Relaxed point defects in RbLiHfS3 (Cmcm)

Each is one defect in a periodic cell, named by the atoms that it adds and removes. Nearby atoms may have rearranged, and its site needn't be the most stable one. Unless it was free, the lattice is the bulk crystal's, which may come from another functional.

One interstitial H atom (HHf10Li10Rb10S30, charge +1), loosely relaxed in r2SCAN:
61
Lattice="0 0 9.9674 -9.4719 -7.2595 0 9.4719 -7.2595 0" pbc="T T T"
Hf -5.7 -7.272 -0.001
Hf 5.7 -7.274 0
Hf -1.915 -7.248 0.001
Hf 0.001 -0.009 0.006
S -1.893 -12.844 0.427
S 1.893 -12.842 0.425
S -3.801 -5.578 0.411
S 0.001 -5.594 0.437
S 3.799 -5.58 0.41
Rb 0.001 -10.716 2.32
Rb -3.797 -10.704 2.472
Rb 3.797 -10.704 2.471
S -5.713 -7.948 2.501
S -1.934 -7.945 2.501
S 1.934 -7.948 2.501
S 5.714 -7.948 2.502
Li 0.001 -6.672 2.515
Li -7.591 -6.606 2.495
Li -3.833 -6.618 2.468
Li 3.833 -6.619 2.467
Li 7.592 -6.606 2.497
Rb -1.876 -3.463 2.473
Rb 1.876 -3.463 2.474
S 0 -0.684 2.502
S -3.84 -5.545 4.545
S 3.84 -5.547 4.545
S -1.878 -12.804 4.571
S 1.876 -12.805 4.57
S -0.001 -5.72 4.633
Hf 2.081 -7.18 4.947
Hf 0 -14.497 4.987
Hf -5.763 -7.28 4.991
Hf 5.766 -7.282 4.992
Hf -2.079 -7.181 4.952
H -0.041 -10.267 5.24
S -0.009 -8.951 5.401
S -3.814 -8.937 5.401
S 3.813 -8.938 5.398
S -1.876 -1.69 5.408
S 1.875 -1.688 5.407
S 0 -13.813 7.479
Li -7.596 -7.9 7.484
Li -3.818 -7.911 7.487
Li -0.004 -7.873 7.485
Li 3.817 -7.914 7.486
Li 7.597 -7.901 7.484
S -5.702 -6.577 7.47
S -1.924 -6.589 7.457
S 1.921 -6.596 7.455
S 5.7 -6.579 7.47
Rb -3.781 -3.806 7.497
Rb 0.001 -3.837 7.5
Rb 3.779 -3.808 7.495
Rb -1.944 -11.075 7.576
Rb 1.94 -11.074 7.568
S -0.002 -8.925 9.53
S -1.886 -1.691 9.546
S 1.887 -1.691 9.546
S -3.799 -8.943 9.557
S 3.798 -8.945 9.557
Hf 1.913 -7.251 9.965

One interstitial H atom (HHf10Li10Rb10S30, charge -1), loosely relaxed in r2SCAN:
61
Lattice="0 0 9.9674 -9.4719 -7.2595 0 9.4719 -7.2595 0" pbc="T T T"
Hf 1.897 -7.052 0.177
S -0.234 -5.5 0.346
S 4.026 -5.5 0.349
S -1.838 -12.852 0.433
S 1.896 -12.853 0.426
S -3.842 -5.591 0.432
H 1.895 -5.842 1.536
Li 0.071 -6.602 2.449
Rb -3.755 -10.714 2.486
Rb -0.015 -10.74 2.485
Rb 3.808 -10.742 2.487
S -5.68 -7.969 2.495
S -1.873 -7.954 2.501
S 5.667 -7.955 2.501
Li -7.575 -6.645 2.487
Li -3.781 -6.65 2.49
Li 3.725 -6.605 2.451
Li 7.575 -6.65 2.49
Rb -1.924 -3.454 2.486
Rb 1.896 -3.421 2.468
S 0.002 -0.709 2.496
S 1.896 -8.116 2.571
S 0.008 -5.589 4.533
S 3.785 -5.591 4.534
S -1.889 -12.843 4.556
S 1.896 -12.841 4.551
S -3.79 -5.585 4.555
Hf -5.676 -7.261 4.98
Hf -1.875 -7.269 4.983
Hf 1.896 -7.268 5.013
Hf 5.67 -7.269 4.984
Hf -0.003 -0.001 4.979
S -3.795 -8.949 5.399
S -1.884 -1.69 5.399
S 1.895 -1.681 5.407
S -0.005 -8.945 5.457
S 3.797 -8.944 5.456
S -1.914 -6.578 7.445
S 5.706 -6.578 7.446
Rb -0.012 -3.801 7.432
Rb 3.805 -3.803 7.433
S 0.006 -13.818 7.463
Rb -1.891 -11.06 7.515
Rb 1.898 -11.035 7.524
Li -7.576 -7.884 7.471
Li -3.8 -7.896 7.465
Li 7.592 -7.895 7.465
Li 0.025 -7.844 7.513
Li 3.766 -7.845 7.513
S -5.686 -6.558 7.463
S 1.896 -6.501 7.484
Rb -3.788 -3.8 7.514
S -3.822 -8.96 9.525
S -1.858 -1.7 9.524
S 1.896 -1.693 9.524
S 0.005 -8.888 9.578
S 3.787 -8.889 9.578
Hf -5.671 -7.272 9.963
Hf -1.872 -7.283 9.961
Hf 5.663 -7.284 9.961
Hf -0.007 -0.012 9.963
